Relaxed structures from a DFT study of Cl at the coincidence interface of Cu(111) with Si-terminated 3C-SiC(111)

They can include metastable forms and reference structures, such as a clean host or a free molecule. Learned potentials proposed many of the starting structures, and made any amorphous part.

A periodic cell (C36ClCu90Si36), relaxed in r2SCAN with the first 31 atoms held:
163
Lattice="8.8487 2.1895 0 -6.3205 6.5684 0 0 0 24.6907" pbc="T T T"
Si -6.311 6.565 21.035
Si -2.102 2.193 21.056
Si 0.854 2.906 21.062
Si 3.801 3.646 21.059
Si -4.214 4.379 21.062
Si -1.255 5.106 21.078
Si 1.691 5.828 21.056
Si -3.354 7.295 21.056
Si -0.404 8.031 21.062
C 4.23 1.941 21.624
C 2.111 4.128 21.624
C 5.064 4.869 21.624
C 1.278 1.195 21.674
C 7.186 2.686 21.674
C -0.829 3.401 21.689
C -2.945 5.589 21.689
C 0.008 6.327 21.689
C 2.941 7.057 21.674
Cu 1.317 2.078 23.549
Cu -1.25 2.238 23.498
Cu 6.401 2.279 23.549
Cu -0.014 4.308 23.487
Cu -2.566 4.429 23.487
Cu -3.741 6.535 23.498
Cu 1.226 6.544 23.498
Cu -6.311 6.565 23.499
Cu -1.185 6.579 23.487
Cu 3.686 6.581 23.549
Cu 3.895 2.175 23.578
Cu 2.481 4.3 23.578
Cu 5.029 4.463 23.578
Cu -0.007 1.451 0.892
Cu 2.558 1.46 0.901
Cu 5.099 1.456 0.894
Cu 1.257 3.619 0.894
Cu 3.803 3.647 0.909
Cu -1.278 3.651 0.869
Cu 6.319 3.664 0.902
Cu 0.018 5.814 0.868
Cu 2.529 5.819 0.901
Cu -5.043 5.855 0.892
Cu -2.503 5.855 0.868
Cu 5.051 5.867 0.894
Cu 1.288 8.015 0.892
Cu 1.281 0.732 2.949
Cu -2.519 2.927 2.946
Cu 0.005 2.913 2.942
Cu 7.598 2.918 2.949
Cu -3.775 5.121 2.942
Cu -1.248 5.107 2.933
Cu 1.275 5.099 2.946
Cu -2.501 7.297 2.946
Cu 0.027 7.29 2.941
Cu 2.547 7.297 2.949
Cu 2.543 2.914 2.956
Cu 5.077 2.918 2.955
Cu 3.806 5.112 2.955
Cu -1.253 2.193 5
Cu 1.28 2.186 5
Cu 3.819 2.187 4.998
Cu 6.342 2.185 5.001
Cu -2.512 4.385 5.002
Cu 0.013 4.37 5.002
Cu 2.544 4.368 4.999
Cu 5.07 4.381 4.999
Cu -6.301 6.566 4.993
Cu -3.764 6.569 4.997
Cu -1.235 6.563 5
Cu 1.283 6.556 4.999
Cu 3.812 6.568 5
Cu 0.014 1.458 7.037
Cu 2.57 1.465 7.038
Cu 6.326 3.657 7.039
Cu -5.026 5.842 7.036
Cu 2.552 5.814 7.037
Cu 1.292 8.015 7.036
Cu 5.092 1.458 7.064
Cu 1.284 3.635 7.064
Cu 3.815 3.644 7.066
Cu -1.253 3.653 7.067
Cu -2.492 5.843 7.066
Cu 0.026 5.821 7.065
Cu 5.074 5.843 7.064
Cu 1.31 0.753 9.044
Cu 7.579 2.917 9.043
Cu 2.573 7.264 9.043
Cu -2.532 2.929 9.121
Cu 0 2.903 9.112
Cu 2.566 2.912 9.131
Cu 5.081 2.926 9.13
Cu -3.758 5.137 9.111
Cu -1.234 5.105 9.141
Cu 1.298 5.07 9.119
Cu 3.814 5.097 9.13
Cu -2.472 7.317 9.121
Cu 0.052 7.274 9.11
Cu -1.352 2.206 11.148
Cu 1.333 6.452 11.143
Cu -3.693 6.656 11.145
Cu 6.244 2.107 11.162
Cu 1.273 2.307 11.164
Cu 3.937 6.52 11.16
Cu 3.779 2.207 11.322
Cu -0.017 4.347 11.258
Cu 5.087 4.331 11.321
Cu -2.499 4.431 11.256
Cu 2.598 4.398 11.315
Cu -1.19 6.536 11.257
Cl -6.313 6.564 11.565
Si -2.1 2.191 13.441
Si 0.838 2.943 13.436
Si -4.174 4.376 13.437
Si -1.255 5.106 13.427
Si 1.693 5.832 13.44
Si -3.357 7.297 13.441
Si -0.428 8 13.437
Si 3.802 3.647 13.456
Si -6.311 6.566 13.729
C 1.279 1.233 14.126
C 4.221 1.943 14.115
C 7.154 2.669 14.126
C -0.842 3.406 14.118
C 2.116 4.135 14.114
C 5.067 4.862 14.115
C -2.933 5.599 14.118
C 0.011 6.314 14.118
C 2.972 7.038 14.127
Si 1.281 1.227 16.029
Si 4.222 1.942 16.012
Si 7.157 2.674 16.029
Si -0.837 3.406 16.009
Si 2.116 4.135 16.012
Si 5.067 4.863 16.012
Si -2.936 5.595 16.008
Si 0.008 6.318 16.008
Si 2.966 7.039 16.029
C -0.416 1.701 16.634
C 2.541 2.435 16.642
C 5.481 3.161 16.642
C -2.521 3.892 16.64
C 0.429 4.617 16.64
C 3.382 5.344 16.643
C -4.624 6.082 16.634
C -1.674 6.809 16.64
C 1.274 7.536 16.634
Si -0.414 1.701 18.528
Si 2.539 2.43 18.538
Si 5.485 3.161 18.538
Si -2.521 3.893 18.538
Si 0.429 4.616 18.538
Si 3.379 5.347 18.538
Si -4.624 6.079 18.528
Si -1.673 6.809 18.538
Si 1.272 7.537 18.528
C 3.801 3.646 19.15
C -6.311 6.565 19.143
C -2.093 2.189 19.153
C 0.849 2.909 19.155
C -4.209 4.381 19.155
C -1.255 5.106 19.169
C 1.69 5.838 19.153
C -3.362 7.29 19.153
C -0.405 8.027 19.155

A periodic cell (C36ClCu90Si36), relaxed in r2SCAN with the first 31 atoms held:
163
Lattice="8.8487 2.1895 0 -6.3205 6.5684 0 0 0 24.6907" pbc="T T T"
Si -6.311 6.565 21.035
Si -2.102 2.193 21.056
Si 0.854 2.906 21.062
Si 3.801 3.646 21.059
Si -4.214 4.379 21.062
Si -1.255 5.106 21.078
Si 1.691 5.828 21.056
Si -3.354 7.295 21.056
Si -0.404 8.031 21.062
C 4.23 1.941 21.624
C 2.111 4.128 21.624
C 5.064 4.869 21.624
C 1.278 1.195 21.674
C 7.186 2.686 21.674
C -0.829 3.401 21.689
C -2.945 5.589 21.689
C 0.008 6.327 21.689
C 2.941 7.057 21.674
Cu 1.317 2.078 23.549
Cu -1.25 2.238 23.498
Cu 6.401 2.279 23.549
Cu -0.014 4.308 23.487
Cu -2.566 4.429 23.487
Cu -3.741 6.535 23.498
Cu 1.226 6.544 23.498
Cu -6.311 6.565 23.499
Cu -1.185 6.579 23.487
Cu 3.686 6.581 23.549
Cu 3.895 2.175 23.578
Cu 2.481 4.3 23.578
Cu 5.029 4.463 23.578
Cu -0.024 1.496 0.89
Cu 2.543 1.503 0.904
Cu 5.086 1.498 0.899
Cu -1.293 3.693 0.864
Cu 1.242 3.66 0.894
Cu 3.789 3.691 0.91
Cu 6.304 3.704 0.9
Cu -5.058 5.899 0.889
Cu -2.517 5.898 0.867
Cu 0.004 5.856 0.869
Cu 2.513 5.863 0.899
Cu 5.035 5.908 0.889
Cu 1.272 8.057 0.895
Cu 1.247 0.816 2.945
Cu -2.549 3.01 2.939
Cu -0.028 2.999 2.939
Cu 7.568 3.001 2.949
Cu -3.806 5.205 2.936
Cu -1.277 5.192 2.93
Cu 1.25 5.18 2.943
Cu -2.531 7.381 2.947
Cu -0.001 7.371 2.947
Cu 2.518 7.382 2.948
Cu 2.516 2.998 2.959
Cu 5.048 3 2.961
Cu 3.779 5.194 2.953
Cu -0.029 0.118 4.997
Cu -1.3 2.313 4.995
Cu 1.233 2.311 4.992
Cu 3.776 2.307 5.007
Cu 6.301 2.303 5.008
Cu -2.56 4.51 4.988
Cu -0.028 4.499 4.994
Cu 2.507 4.493 5.002
Cu 5.033 4.504 4.998
Cu -3.817 6.696 4.991
Cu -1.282 6.69 5.003
Cu 1.244 6.676 5.001
Cu 3.768 6.688 4.992
Cu -0.045 1.614 7.029
Cu 2.494 1.629 7.04
Cu -1.321 3.824 7.029
Cu 1.23 3.807 7.047
Cu -5.09 5.989 7.025
Cu 5.034 1.622 7.078
Cu 3.776 3.812 7.056
Cu 6.282 3.809 7.059
Cu -2.567 6.018 7.054
Cu -0.034 5.995 7.061
Cu 2.501 5.985 7.058
Cu 5.015 6.006 7.059
Cu 1.232 8.168 7.053
Cu 1.225 0.913 9.044
Cu -0.088 3.12 9.028
Cu 3.75 0.967 9.123
Cu -2.597 3.136 9.107
Cu 2.505 3.125 9.081
Cu 5.03 3.129 9.148
Cu 7.546 3.094 9.089
Cu -3.837 5.33 9.115
Cu -1.341 5.328 9.101
Cu 1.222 5.291 9.115
Cu 3.76 5.3 9.137
Cu -0.031 7.478 9.134
Cu 2.503 7.472 9.091
Cu -0.017 0.151 11.105
Cu -1.482 2.334 11.128
Cu 6.307 2.351 11.233
Cu 3.776 2.48 11.234
Cu 2.534 4.719 11.247
Cu -0.184 4.773 11.16
Cu 1.249 6.774 11.214
Cu 3.828 6.839 11.213
Cu -3.805 6.859 11.152
Cu -2.584 4.612 11.262
Cu -1.342 6.875 11.262
Cu 4.985 4.613 11.38
Cl 0.871 2.744 11.582
Si -4.167 4.342 13.448
Si 6.756 4.317 13.444
Si -1.231 5.077 13.429
Si 1.712 5.815 13.436
Si -3.325 7.261 13.438
Si -0.406 7.977 13.441
Si 2.549 8.697 13.441
Si 3.82 3.607 13.453
Si 0.861 2.862 13.744
C 1.296 1.15 14.14
C 4.241 1.911 14.127
C 7.186 2.625 14.11
C -0.838 3.366 14.131
C 2.132 4.105 14.126
C 5.081 4.827 14.115
C -2.913 5.559 14.115
C 0.028 6.283 14.119
C 2.988 7.007 14.113
Si 1.289 1.166 16.035
Si 4.237 1.918 16.015
Si 7.18 2.64 16.003
Si -0.839 3.377 16.035
Si 2.133 4.114 16.039
Si 5.077 4.833 16.015
Si -2.923 5.567 16.009
Si 0.022 6.296 16.009
Si 2.974 7.022 16.005
C -0.404 1.67 16.635
C 2.547 2.402 16.642
C 5.5 3.134 16.639
C -2.516 3.866 16.647
C 0.437 4.593 16.645
C 3.394 5.326 16.643
C -4.61 6.042 16.642
C -1.662 6.783 16.641
C 1.288 7.511 16.63
Si -0.407 1.683 18.528
Si 2.545 2.412 18.538
Si 5.495 3.146 18.534
Si -2.517 3.876 18.544
Si 0.434 4.601 18.543
Si 3.385 5.334 18.539
Si -4.617 6.059 18.531
Si -1.666 6.794 18.538
Si 1.28 7.522 18.523
C 3.807 3.632 19.147
C 2.544 8.74 19.144
C -2.087 2.175 19.154
C 0.854 2.895 19.156
C -1.251 5.092 19.171
C 1.695 5.825 19.153
C 4.644 6.555 19.16
C -3.356 7.275 19.154
C -0.399 8.013 19.154

A periodic cell (C36ClCu90Si36), relaxed in r2SCAN with the first 31 atoms held:
163
Lattice="8.8487 2.1895 0 -6.3205 6.5684 0 0 0 24.6907" pbc="T T T"
Si -6.311 6.565 21.035
Si -2.102 2.193 21.056
Si 0.854 2.906 21.062
Si 3.801 3.646 21.059
Si -4.214 4.379 21.062
Si -1.255 5.106 21.078
Si 1.691 5.828 21.056
Si -3.354 7.295 21.056
Si -0.404 8.031 21.062
C 4.23 1.941 21.624
C 2.111 4.128 21.624
C 5.064 4.869 21.624
C 1.278 1.195 21.674
C 7.186 2.686 21.674
C -0.829 3.401 21.689
C -2.945 5.589 21.689
C 0.008 6.327 21.689
C 2.941 7.057 21.674
Cu 1.317 2.078 23.549
Cu -1.25 2.238 23.498
Cu 6.401 2.279 23.549
Cu -0.014 4.308 23.487
Cu -2.566 4.429 23.487
Cu -3.741 6.535 23.498
Cu 1.226 6.544 23.498
Cu -6.311 6.565 23.499
Cu -1.185 6.579 23.487
Cu 3.686 6.581 23.549
Cu 3.895 2.175 23.578
Cu 2.481 4.3 23.578
Cu 5.029 4.463 23.578
Cu 0.02 1.422 0.894
Cu 2.584 1.428 0.898
Cu 5.128 1.428 0.892
Cu -1.25 3.621 0.87
Cu 1.283 3.586 0.893
Cu 3.831 3.617 0.909
Cu 6.349 3.635 0.904
Cu -5.013 5.824 0.891
Cu -2.474 5.825 0.864
Cu 0.048 5.785 0.866
Cu 2.559 5.788 0.901
Cu 5.081 5.836 0.894
Cu 1.318 7.984 0.89
Cu 1.335 0.67 2.947
Cu -2.463 2.868 2.949
Cu 0.057 2.853 2.947
Cu 1.331 5.038 2.943
Cu -3.715 5.061 2.937
Cu -1.19 5.052 2.93
Cu -2.445 7.239 2.938
Cu 0.082 7.233 2.941
Cu 2.605 7.239 2.946
Cu 2.596 2.854 2.951
Cu 5.132 2.858 2.958
Cu 7.654 2.856 2.951
Cu 3.863 5.051 2.952
Cu -1.175 2.1 5.01
Cu 1.358 2.091 4.995
Cu 3.892 2.097 4.995
Cu 6.422 2.101 5.009
Cu -2.42 4.298 4.997
Cu 0.095 4.284 4.999
Cu 2.628 4.282 4.993
Cu 5.154 4.293 5.003
Cu -6.22 6.479 4.998
Cu -3.68 6.48 4.988
Cu -1.154 6.482 5
Cu 1.37 6.472 4.989
Cu 3.901 6.481 4.988
Cu 1.393 3.504 7.031
Cu -4.908 5.725 7.019
Cu 0.141 5.714 7.049
Cu 2.673 5.713 7.028
Cu 5.202 5.729 7.048
Cu 1.395 7.903 7.037
Cu 0.118 1.333 7.056
Cu 2.664 1.328 7.05
Cu 5.182 1.353 7.059
Cu -1.135 3.528 7.073
Cu 3.923 3.523 7.054
Cu 6.437 3.536 7.077
Cu -2.376 5.729 7.062
Cu 1.443 4.918 9.036
Cu 2.713 7.166 9.038
Cu 1.421 0.577 9.094
Cu 0.158 2.747 9.12
Cu 2.688 2.734 9.095
Cu -2.372 2.785 9.142
Cu 7.716 2.753 9.106
Cu -3.606 4.989 9.089
Cu -1.077 4.961 9.133
Cu 3.975 4.97 9.083
Cu -2.347 7.159 9.144
Cu 0.155 7.152 9.078
Cu 5.192 2.783 9.156
Cu 2.938 4.027 11.146
Cu -6.159 6.435 11.111
Cu 4.12 6.459 11.121
Cu -1.114 1.966 11.216
Cu 1.44 2.043 11.245
Cu 6.459 1.975 11.173
Cu 0.148 4.096 11.215
Cu -2.303 4.229 11.25
Cu -1.107 6.349 11.235
Cu -3.646 6.465 11.194
Cu 5.317 4.229 11.3
Cu 4.025 1.932 11.412
Cl 1.685 5.987 11.579
Si -0.026 0.05 13.437
Si 5.868 1.484 13.449
Si -2.122 2.207 13.441
Si 0.808 2.959 13.439
Si 3.789 3.676 13.448
Si -4.205 4.407 13.437
Si -1.288 5.122 13.43
Si 2.92 0.762 13.452
Si 1.677 5.882 13.742
C 1.242 1.256 14.11
C 4.19 1.972 14.119
C 7.139 2.696 14.118
C -0.868 3.43 14.123
C 2.094 4.157 14.129
C 5.044 4.893 14.115
C -2.96 5.63 14.114
C -0.031 6.349 14.136
C 2.957 7.104 14.134
Si 1.252 1.242 16.004
Si 4.203 1.966 16.017
Si 7.15 2.693 16.006
Si -0.857 3.422 16.011
Si 2.101 4.144 16.037
Si 5.05 4.883 16.01
Si -2.957 5.617 16.008
Si -0.024 6.345 16.039
Si 2.956 7.089 16.032
C -0.433 1.719 16.632
C 2.52 2.445 16.644
C 5.469 3.179 16.638
C -2.539 3.914 16.64
C 0.41 4.636 16.645
C 3.365 5.373 16.64
C -4.636 6.111 16.639
C -1.699 6.832 16.649
C 1.257 7.558 16.637
Si -0.424 1.712 18.524
Si 2.528 2.439 18.539
Si 5.477 3.174 18.534
Si -2.532 3.904 18.537
Si 0.418 4.627 18.543
Si 3.37 5.361 18.537
Si -4.633 6.094 18.529
Si -1.685 6.822 18.545
Si 1.263 7.551 18.529
C 0 0.008 19.144
C 3.793 3.657 19.147
C 2.949 0.733 19.157
C 5.906 1.469 19.156
C -2.102 2.2 19.152
C 0.84 2.919 19.156
C -4.218 4.394 19.155
C -1.265 5.116 19.171
C 1.681 5.849 19.154

A periodic cell (C36ClCu90Si36), relaxed in r2SCAN with the first 31 atoms held:
163
Lattice="8.8487 2.1895 0 -6.3205 6.5684 0 0 0 24.6907" pbc="T T T"
Si -6.311 6.565 21.035
Si -2.102 2.193 21.056
Si 0.854 2.906 21.062
Si 3.801 3.646 21.059
Si -4.214 4.379 21.062
Si -1.255 5.106 21.078
Si 1.691 5.828 21.056
Si -3.354 7.295 21.056
Si -0.404 8.031 21.062
C 4.23 1.941 21.624
C 2.111 4.128 21.624
C 5.064 4.869 21.624
C 1.278 1.195 21.674
C 7.186 2.686 21.674
C -0.829 3.401 21.689
C -2.945 5.589 21.689
C 0.008 6.327 21.689
C 2.941 7.057 21.674
Cu 1.317 2.078 23.549
Cu -1.25 2.238 23.498
Cu 6.401 2.279 23.549
Cu -0.014 4.308 23.487
Cu -2.566 4.429 23.487
Cu -3.741 6.535 23.498
Cu 1.226 6.544 23.498
Cu -6.311 6.565 23.499
Cu -1.185 6.579 23.487
Cu 3.686 6.581 23.549
Cu 3.895 2.175 23.578
Cu 2.481 4.3 23.578
Cu 5.029 4.463 23.578
Cu -0.079 1.375 0.886
Cu 2.489 1.381 0.901
Cu 5.029 1.377 0.892
Cu 1.19 3.543 0.886
Cu -1.347 3.575 0.864
Cu 3.732 3.573 0.911
Cu 6.245 3.586 0.903
Cu -0.047 5.739 0.864
Cu 2.462 5.748 0.901
Cu -5.113 5.779 0.896
Cu -2.573 5.778 0.869
Cu 4.98 5.793 0.899
Cu 1.217 7.938 0.891
Cu 1.143 0.589 2.948
Cu -2.653 2.776 2.94
Cu -0.128 2.766 2.933
Cu 7.464 2.766 2.945
Cu 1.142 4.95 2.944
Cu -3.912 4.976 2.947
Cu -1.383 4.958 2.925
Cu -2.637 7.149 2.942
Cu -0.108 7.138 2.938
Cu 2.408 2.772 2.957
Cu 4.941 2.765 2.951
Cu 3.671 4.967 2.958
Cu 2.41 7.151 2.953
Cu -1.447 1.968 4.986
Cu 1.081 1.977 5.003
Cu 3.615 1.966 4.995
Cu 6.147 1.958 4.994
Cu -2.713 4.154 4.987
Cu -0.188 4.15 4.993
Cu 2.345 4.163 5.009
Cu 4.871 4.154 4.987
Cu -1.438 6.337 4.99
Cu 1.086 6.339 5.004
Cu -3.969 6.358 4.997
Cu 3.608 6.355 5.004
Cu 2.351 8.54 5.002
Cu -0.244 1.179 7.043
Cu 3.546 3.353 7.05
Cu 6.082 3.357 7.019
Cu -2.766 5.527 7.026
Cu 4.8 5.529 7.037
Cu -1.491 7.726 7.033
Cu 2.287 1.179 7.057
Cu -1.516 3.345 7.05
Cu 1.015 3.368 7.064
Cu -0.235 5.529 7.059
Cu -5.292 5.555 7.05
Cu 2.288 5.551 7.083
Cu 1.038 7.731 7.051
Cu -2.803 6.911 9.031
Cu 0.955 0.39 9.091
Cu -0.311 2.565 9.117
Cu 2.223 2.578 9.115
Cu 4.772 2.557 9.057
Cu 7.274 2.572 9.079
Cu -4.087 4.707 9.062
Cu -1.567 4.709 9.106
Cu 3.473 4.719 9.134
Cu 5.987 4.734 9.102
Cu -0.279 6.927 9.096
Cu 2.256 6.954 9.134
Cu 0.967 4.746 9.157
Cu 5.961 1.762 11.125
Cu -4.389 5.876 11.126
Cu -1.484 6.023 11.148
Cu 0.756 1.81 11.233
Cu -2.942 3.932 11.242
Cu 4.604 3.869 11.189
Cu 7.104 3.991 11.158
Cu 0.945 6.19 11.221
Cu 2.103 8.412 11.167
Cu -0.383 3.939 11.309
Cu 2.104 3.952 11.343
Cu 3.366 6.024 11.277
Cl 3.184 1.076 11.607
Si 0.052 0.069 13.446
Si -4.161 4.454 13.428
Si -1.189 5.188 13.438
Si 5.988 1.532 13.457
Si -2.063 2.272 13.45
Si 0.888 3.007 13.451
Si 3.859 3.739 13.453
Si 1.764 5.907 13.453
Si 3.03 0.822 13.756
C 1.314 1.294 14.125
C 7.227 2.76 14.124
C -0.794 3.481 14.116
C 2.165 4.202 14.121
C 5.113 4.951 14.129
C -2.885 5.662 14.125
C 0.07 6.392 14.12
C 3.012 7.13 14.121
C 4.304 2.039 14.162
Si 1.299 1.273 16.036
Si 7.212 2.732 16.01
Si -0.797 3.462 16.013
Si 2.152 4.185 16.017
Si 5.101 4.922 16.017
Si -2.898 5.638 16.035
Si 0.054 6.373 16.011
Si 2.995 7.105 16.008
Si 4.281 2.013 16.051
C -0.381 1.757 16.641
C 2.574 2.479 16.645
C -2.482 3.94 16.649
C 0.465 4.668 16.645
C 3.412 5.401 16.639
C -4.591 6.13 16.636
C -1.634 6.859 16.648
C 1.31 7.592 16.634
C 5.534 3.224 16.655
Si -0.392 1.733 18.532
Si 2.56 2.459 18.541
Si 5.512 3.196 18.543
Si -2.499 3.922 18.545
Si 0.451 4.646 18.54
Si 3.397 5.379 18.534
Si -4.605 6.108 18.53
Si -1.65 6.838 18.544
Si 1.294 7.568 18.525
C 0.027 0.024 19.145
C 3.821 3.674 19.149
C 2.977 0.747 19.154
C 5.935 1.486 19.158
C -2.072 2.218 19.16
C 0.869 2.937 19.158
C -4.191 4.407 19.156
C -1.235 5.132 19.174
C 1.708 5.866 19.154

A periodic cell (C36ClCu90Si36), relaxed in r2SCAN with the first 31 atoms held:
163
Lattice="8.8487 2.1895 0 -6.3205 6.5684 0 0 0 24.6907" pbc="T T T"
Si -6.311 6.565 21.035
Si -2.102 2.193 21.056
Si 0.854 2.906 21.062
Si 3.801 3.646 21.059
Si -4.214 4.379 21.062
Si -1.255 5.106 21.078
Si 1.691 5.828 21.056
Si -3.354 7.295 21.056
Si -0.404 8.031 21.062
C 4.23 1.941 21.624
C 2.111 4.128 21.624
C 5.064 4.869 21.624
C 1.278 1.195 21.674
C 7.186 2.686 21.674
C -0.829 3.401 21.689
C -2.945 5.589 21.689
C 0.008 6.327 21.689
C 2.941 7.057 21.674
Cu 1.317 2.078 23.549
Cu -1.25 2.238 23.498
Cu 6.401 2.279 23.549
Cu -0.014 4.308 23.487
Cu -2.566 4.429 23.487
Cu -3.741 6.535 23.498
Cu 1.226 6.544 23.498
Cu -6.311 6.565 23.499
Cu -1.185 6.579 23.487
Cu 3.686 6.581 23.549
Cu 3.895 2.175 23.578
Cu 2.481 4.3 23.578
Cu 5.029 4.463 23.578
Cu -0.012 1.438 0.892
Cu 2.553 1.444 0.901
Cu 5.094 1.441 0.894
Cu -1.283 3.636 0.867
Cu 1.252 3.603 0.893
Cu 3.797 3.633 0.911
Cu 6.315 3.647 0.905
Cu -5.048 5.839 0.895
Cu -2.508 5.841 0.868
Cu 0.014 5.8 0.868
Cu 2.525 5.804 0.9
Cu 5.047 5.852 0.896
Cu 1.283 8 0.895
Cu 1.268 0.702 2.949
Cu -2.526 2.898 2.949
Cu -0.006 2.885 2.944
Cu -3.784 5.088 2.944
Cu -1.261 5.079 2.932
Cu 1.267 5.069 2.945
Cu -2.513 7.269 2.946
Cu 0.012 7.262 2.945
Cu 2.531 2.885 2.956
Cu 5.065 2.888 2.958
Cu 7.59 2.888 2.952
Cu 3.796 5.082 2.958
Cu 2.535 7.264 2.952
Cu -1.264 2.148 5.009
Cu 1.264 2.14 4.998
Cu 3.806 2.142 5.002
Cu 6.332 2.147 5.007
Cu -2.523 4.341 5.015
Cu -0.01 4.337 4.99
Cu 2.53 4.335 4.998
Cu 5.07 4.347 4.994
Cu -3.78 6.518 4.99
Cu -1.252 6.523 5.009
Cu 1.266 6.516 5.002
Cu 3.798 6.529 5.007
Cu 2.534 8.708 5.001
Cu 2.541 1.366 7.013
Cu 1.225 3.595 7.008
Cu 3.833 3.613 7.003
Cu 1.271 7.963 7.038
Cu -0.008 1.397 7.053
Cu 5.075 1.398 7.074
Cu -1.275 3.591 7.082
Cu 6.314 3.596 7.068
Cu -5.047 5.788 7.054
Cu -2.516 5.785 7.084
Cu 0.005 5.768 7.072
Cu 2.531 5.779 7.057
Cu 5.053 5.793 7.079
Cu 1.233 0.618 9.112
Cu -0.093 2.817 9.148
Cu 7.583 2.827 9.097
Cu -3.785 5.066 9.147
Cu 1.22 5.054 9.143
Cu 0.022 7.214 9.126
Cu 2.529 7.207 9.097
Cu 5.129 2.845 9.174
Cu -2.573 2.858 9.155
Cl 2.589 2.922 9.163
Cu -1.261 5.011 9.173
Cu 3.816 5.095 9.169
Cu -2.466 7.181 9.168
Cu 2.521 8.673 11.124
Cu 6.322 2.017 11.2
Cu -1.342 2.063 11.182
Cu 1.333 6.445 11.181
Cu -3.791 6.529 11.212
Cu 3.841 6.499 11.214
Cu 1.194 2.097 11.313
Cu -2.539 4.301 11.281
Cu -0.03 4.265 11.278
Cu 5.048 4.269 11.34
Cu -1.234 6.436 11.261
Cu 3.846 2.053 11.551
Cu 2.51 4.315 11.553
Si 0.006 0.011 13.448
Si -2.088 2.189 13.446
Si -4.183 4.39 13.448
Si -1.254 5.124 13.431
Si 2.938 0.748 13.475
Si 0.856 2.959 13.479
Si 3.813 3.657 13.509
Si 1.714 5.859 13.472
Si -0.415 8.019 13.462
C 1.26 1.239 14.118
C 4.225 1.946 14.134
C 7.169 2.677 14.114
C -0.837 3.423 14.113
C 2.124 4.157 14.145
C 5.082 4.876 14.12
C -2.935 5.614 14.114
C 0.017 6.325 14.119
C 2.978 7.071 14.116
Si 1.269 1.229 16.012
Si 4.223 1.95 16.029
Si 7.172 2.678 16.005
Si -0.833 3.416 16.011
Si 2.122 4.148 16.034
Si 5.073 4.871 16.019
Si -2.937 5.606 16.011
Si 0.014 6.328 16.013
Si 2.968 7.064 16.007
C -0.416 1.71 16.632
C 2.537 2.438 16.643
C 5.49 3.167 16.64
C -2.517 3.903 16.64
C 0.431 4.627 16.646
C 3.388 5.363 16.642
C -4.622 6.094 16.633
C -1.67 6.815 16.644
C 1.279 7.546 16.631
Si -0.413 1.706 18.524
Si 2.539 2.433 18.537
Si 5.489 3.166 18.535
Si -2.519 3.898 18.539
Si 0.43 4.621 18.541
Si 3.382 5.356 18.537
Si -4.623 6.086 18.525
Si -1.671 6.813 18.541
Si 1.275 7.543 18.523
C 0.01 0.002 19.144
C 3.803 3.651 19.148
C -2.092 2.194 19.153
C 0.85 2.913 19.157
C -4.207 4.388 19.157
C -1.254 5.11 19.172
C 1.692 5.844 19.154
C -3.36 7.294 19.154
C -0.403 8.031 19.156
